Relaxed surfaces of Cd3SiO5 (P4/nmm)

Miller indices refer to the conventional cell with roughly a = 6.8 Å, c = 5.0 Å. A slab's termination, or an adsorbate's site, needn't be the most stable one. Unless it was free, the lattice is the bulk crystal's, which may come from another functional.

A (201) slab (24 Cd, 40 O and 8 Si atoms), relaxed in r2SCAN with the first 32 atoms held:
72
Lattice="6.8271 0 0 0 12.1028 0 0 0 26.093" pbc="T T F"
O 3.828 8.53 11.076
O 6.413 8.53 11.076
O 5.12 10.903 11.132
Cd 1.707 9.206 11.538
Cd 0 0.275 11.637
Cd 3.414 0.275 11.637
Si 1.707 3.3 11.637
Cd 0 6.326 11.637
Cd 3.414 6.326 11.637
Si 5.12 9.352 11.637
Cd 5.12 3.446 11.737
O 1.707 1.75 12.143
O 0.414 4.122 12.199
O 2.999 4.122 12.199
O 1.707 10.976 12.747
O 1.707 7.333 12.827
O 5.12 5.802 13.346
O 5.12 9.445 13.266
O 3.828 0.553 13.894
O 6.413 0.553 13.894
O 5.12 2.926 13.95
Cd 1.707 1.229 14.356
Si 5.12 1.375 14.456
Cd 0 4.401 14.456
Cd 3.414 4.401 14.456
Si 1.707 7.426 14.456
Cd 0 10.452 14.456
Cd 3.414 10.452 14.456
Cd 5.12 7.572 14.555
O 1.707 5.875 14.961
O 0.414 8.248 15.017
O 2.999 8.248 15.017
O 1.707 1.008 7.69
O 5.12 9.511 8.004
O 5.12 6.716 8.243
O 1.707 10.147 8.323
O 3.771 4.34 8.368
O 6.47 4.34 8.368
Cd 3.451 8.359 8.636
Cd 6.79 8.359 8.636
Si 1.707 11.741 8.637
Cd 1.707 5.143 8.721
Cd 0.035 2.197 8.846
Cd 3.379 2.197 8.846
Si 5.12 5.205 8.79
Cd 5.12 11.338 8.938
O 1.707 7.159 9.484
O 0.333 12.066 9.521
O 3.081 12.066 9.521
O 1.707 3.25 10.015
O 5.12 1.774 10.35
O 5.12 5.342 10.469
O 1.707 11.436 15.624
O 1.707 2.901 15.743
O 5.12 1.425 16.078
O 3.746 4.712 16.572
O 6.495 4.712 16.572
O 5.12 9.619 16.609
Cd 3.448 2.478 17.247
Cd 6.792 2.478 17.247
Cd 1.707 5.44 17.155
Si 1.707 11.573 17.303
Cd 5.12 11.636 17.372
Si 5.12 5.037 17.456
Cd 0.037 8.419 17.457
Cd 3.376 8.419 17.457
O 0.357 0.335 17.725
O 3.056 0.335 17.725
O 5.12 6.631 17.77
O 1.707 10.063 17.85
O 1.707 7.267 18.089
O 5.12 3.667 18.403
